Relaxed structures: Fm-3m Rh(111) on P42/mnm MgTa2O6(101)

8 cells of Rh(111) on 1 of MgTa2O6(101), with [1-21] along [010]; the film is strained by +1.3% and −3.9% in the plane and +0.9% along its normal. The learned potential PET-MAD placed the film on the substrate, for up to three pairs of terminations. DFT then relaxed up to 6 Å on each side of the interface, with the rest of the substrate held and the rest of the film rigid, and the same atoms of each slab alone.

The interface (10 Mg, 60 O, 48 Rh and 20 Ta atoms), relaxed in r2SCAN+rVV10:
138
Lattice="4.7057 0 0 0 10.3119 0 0 0 48" pbc="T T F"
O 4.175 10.279 6.978
O 1.292 3.389 7.16
Mg 0.153 1.803 7.388
O 3.883 7.61 8.323
O 3.348 2.398 8.546
Ta 4.54 9.388 8.524
Ta 2.143 4.157 8.6
O 1.369 5.855 8.602
O 1.134 0.635 8.724
O 3.772 4.888 9.524
Ta 0.018 6.63 9.797
O 3.344 10.017 9.812
Ta 2.395 1.444 9.938
O 1.002 8.355 9.884
O 1.368 3.18 10.024
O 3.754 2.049 11.227
O 3.339 7.137 11.163
Mg 4.661 3.934 11.301
Mg 2.318 8.99 11.299
O 1.413 0.574 11.43
O 0.975 5.746 11.355
O 3.242 4.536 12.583
O 3.807 9.691 12.589
Ta 0 1.157 12.678
Ta 2.353 6.313 12.678
O 0.95 2.876 12.864
O 1.403 8.032 12.864
O 3.303 1.855 13.896
O 3.756 7.011 13.896
Ta 2.353 3.574 14.083
Ta 0 8.73 14.083
O 0.897 0.197 14.178
O 1.456 5.353 14.178
O 3.756 4.156 15.36
O 3.303 9.312 15.36
Mg 2.353 0.861 15.474
Mg 0 6.017 15.474
O 1.403 2.722 15.587
O 0.95 7.878 15.587
O 3.809 1.526 16.77
O 3.25 6.681 16.77
Ta 0 3.304 16.865
Ta 2.353 8.46 16.865
O 0.95 5.023 17.051
O 1.403 10.179 17.051
O 3.303 4.002 18.084
O 3.756 9.158 18.084
Ta 0 0.566 18.27
Ta 2.353 5.721 18.27
O 0.897 2.344 18.365
O 1.456 7.5 18.365
O 3.303 1.148 19.548
O 3.756 6.303 19.548
Mg 2.353 3.008 19.661
Mg 0 8.165 19.661
O 1.403 4.87 19.774
O 0.95 10.025 19.774
O 3.809 3.673 20.957
O 3.25 8.829 20.957
Ta 2.353 0.296 21.052
Ta 0 5.452 21.052
O 1.403 2.015 21.239
O 0.95 7.171 21.239
O 3.756 0.994 22.271
O 3.303 6.15 22.271
Ta 2.357 7.867 22.432
Ta 4.702 2.718 22.492
O 1.451 9.64 22.541
O 0.887 4.501 22.564
O 3.735 8.444 23.736
Mg 4.679 0.021 23.808
O 3.315 3.299 23.76
Mg 2.322 5.116 23.847
O 1.387 6.999 23.93
O 0.985 1.896 23.982
O 3.346 0.682 25.196
O 3.761 5.814 25.165
Ta 0.015 7.57 25.21
Ta 2.384 2.424 25.34
O 0.984 9.324 25.289
O 1.455 4.161 25.583
O 3.778 3.18 26.482
O 3.461 8.395 26.49
Ta 2.208 9.965 26.532
Ta 4.592 4.858 26.605
O 0.979 6.648 26.62
O 1.554 1.444 26.793
Mg 2.424 7.243 27.853
O 3.549 5.555 27.977
O 1.534 9.21 28.068
Rh 1.25 1.6 30.13
Rh 3.595 2.86 30.131
Rh 1.232 4.161 30.127
Rh 3.591 5.455 30.064
Rh 1.247 9.31 30.093
Rh 3.598 0.302 30.179
Rh 1.209 6.717 30.216
Rh 3.614 8.05 30.223
Rh 2.046 0.297 32.309
Rh 4.414 1.596 32.316
Rh 2.058 2.875 32.305
Rh 4.4 4.171 32.295
Rh 2.068 5.448 32.311
Rh 2.047 8.032 32.332
Rh 4.432 9.33 32.33
Rh 4.385 6.737 32.351
Rh 0.517 0.306 34.5
Rh 2.876 1.592 34.508
Rh 0.523 2.876 34.507
Rh 2.869 4.163 34.492
Rh 0.513 5.452 34.507
Rh 2.863 6.742 34.518
Rh 0.515 8.037 34.515
Rh 2.865 9.326 34.515
Rh 3.676 0.301 36.715
Rh 1.323 1.59 36.715
Rh 3.676 2.879 36.715
Rh 1.323 4.168 36.715
Rh 3.676 5.457 36.715
Rh 1.323 6.745 36.715
Rh 3.676 8.034 36.715
Rh 1.323 9.323 36.715
Rh 2.131 0.294 38.892
Rh 4.484 1.583 38.892
Rh 2.131 2.872 38.892
Rh 4.484 4.161 38.892
Rh 2.131 5.45 38.892
Rh 4.484 6.739 38.892
Rh 2.131 8.028 38.892
Rh 4.484 9.317 38.892
Rh 0.578 0.296 41.054
Rh 2.931 1.585 41.054
Rh 0.578 2.874 41.054
Rh 2.931 4.163 41.054
Rh 0.578 5.452 41.054
Rh 2.931 6.741 41.054
Rh 0.578 8.03 41.054
Rh 2.931 9.319 41.054

The slab of P42/mnm MgTa2O6(101) alone (10 Mg, 60 O and 20 Ta atoms), relaxed in r2SCAN+rVV10:
90
Lattice="4.7057 0 0 0 10.3119 0 0 0 34.56" pbc="T T F"
O 4.175 10.279 6.69
O 1.292 3.389 6.872
Mg 0.153 1.803 7.1
O 3.883 7.61 8.035
Ta 4.54 9.388 8.236
O 3.348 2.398 8.258
Ta 2.143 4.157 8.311
O 1.369 5.855 8.314
O 1.134 0.635 8.435
O 3.772 4.888 9.236
Ta 0.018 6.63 9.509
O 3.344 10.017 9.523
Ta 2.395 1.444 9.65
O 1.002 8.355 9.596
O 1.368 3.18 9.735
O 3.754 2.049 10.939
O 3.339 7.137 10.875
Mg 4.661 3.934 11.013
Mg 2.318 8.99 11.011
O 1.413 0.574 11.141
O 0.975 5.746 11.066
O 3.242 4.536 12.294
O 3.807 9.691 12.301
Ta 0 1.157 12.39
Ta 2.353 6.313 12.39
O 0.95 2.876 12.576
O 1.403 8.032 12.576
O 3.303 1.855 13.608
O 3.756 7.011 13.608
Ta 2.353 3.574 13.794
Ta 0 8.73 13.794
O 0.897 0.197 13.89
O 1.456 5.353 13.89
O 3.756 4.156 15.072
O 3.303 9.312 15.072
Mg 2.353 0.861 15.185
Mg 0 6.017 15.185
O 1.403 2.722 15.299
O 0.95 7.878 15.299
O 3.809 1.526 16.481
O 3.25 6.681 16.481
Ta 0 3.304 16.577
Ta 2.353 8.46 16.577
O 0.95 5.023 16.763
O 1.403 10.179 16.763
O 3.303 4.002 17.795
O 3.756 9.158 17.795
Ta 0 0.566 17.981
Ta 2.353 5.721 17.981
O 0.897 2.344 18.077
O 1.456 7.5 18.077
O 3.303 1.148 19.259
O 3.756 6.303 19.259
Mg 2.353 3.008 19.373
Mg 0 8.165 19.373
O 1.403 4.87 19.486
O 0.95 10.025 19.486
O 3.809 3.673 20.668
O 3.25 8.829 20.668
Ta 2.353 0.296 20.764
Ta 0 5.452 20.764
O 1.403 2.015 20.95
O 0.95 7.171 20.95
O 3.756 0.994 21.982
O 3.303 6.15 21.982
Ta 2.365 7.868 22.139
Ta 4.696 2.713 22.207
O 0.881 4.495 22.277
O 1.46 9.644 22.263
O 3.769 8.448 23.418
O 3.315 3.283 23.494
Mg 4.682 0.031 23.551
Mg 2.306 5.1 23.552
O 1.409 6.993 23.626
O 0.985 1.888 23.699
O 3.727 5.839 24.836
Ta 0.039 7.584 24.893
O 3.352 0.673 24.962
Ta 2.374 2.404 25.075
O 0.999 9.315 25.054
O 1.424 4.141 25.318
O 3.495 8.39 26.132
O 3.74 3.182 26.228
Ta 4.513 4.891 26.27
O 0.994 6.619 26.305
Ta 2.199 9.949 26.332
O 1.534 1.419 26.536
Mg 2.499 7.225 27.467
O 3.63 5.633 27.699
O 1.814 9.061 27.875

The strained slab of Fm-3m Rh(111) alone (48 Rh atoms), relaxed in r2SCAN+rVV10:
48
Lattice="4.7057 0 0 0 10.3119 0 0 0 24" pbc="T T F"
Rh 3.548 0.316 6.55
Rh 1.195 1.605 6.55
Rh 3.548 2.894 6.55
Rh 1.195 4.183 6.55
Rh 3.548 5.472 6.55
Rh 1.195 6.761 6.55
Rh 3.548 8.05 6.55
Rh 1.195 9.339 6.55
Rh 2.014 0.316 8.713
Rh 4.367 1.605 8.713
Rh 2.014 2.894 8.713
Rh 4.367 4.183 8.713
Rh 2.014 5.472 8.713
Rh 4.367 6.761 8.713
Rh 2.014 8.05 8.713
Rh 4.367 9.339 8.713
Rh 0.477 0.317 10.899
Rh 2.83 1.606 10.899
Rh 0.477 2.895 10.899
Rh 2.83 4.184 10.899
Rh 0.477 5.473 10.899
Rh 2.83 6.762 10.899
Rh 0.477 8.051 10.899
Rh 2.83 9.34 10.899
Rh 3.635 0.318 13.106
Rh 1.282 1.607 13.106
Rh 3.635 2.896 13.106
Rh 1.282 4.185 13.106
Rh 3.635 5.474 13.106
Rh 1.282 6.763 13.106
Rh 3.635 8.052 13.106
Rh 1.282 9.341 13.106
Rh 2.091 0.312 15.283
Rh 4.444 1.601 15.283
Rh 2.091 2.89 15.283
Rh 4.444 4.179 15.283
Rh 2.091 5.468 15.283
Rh 4.444 6.757 15.283
Rh 2.091 8.046 15.283
Rh 4.444 9.335 15.283
Rh 0.538 0.313 17.446
Rh 2.891 1.602 17.446
Rh 0.538 2.891 17.446
Rh 2.891 4.18 17.446
Rh 0.538 5.469 17.446
Rh 2.891 6.758 17.446
Rh 0.538 8.047 17.446
Rh 2.891 9.336 17.446
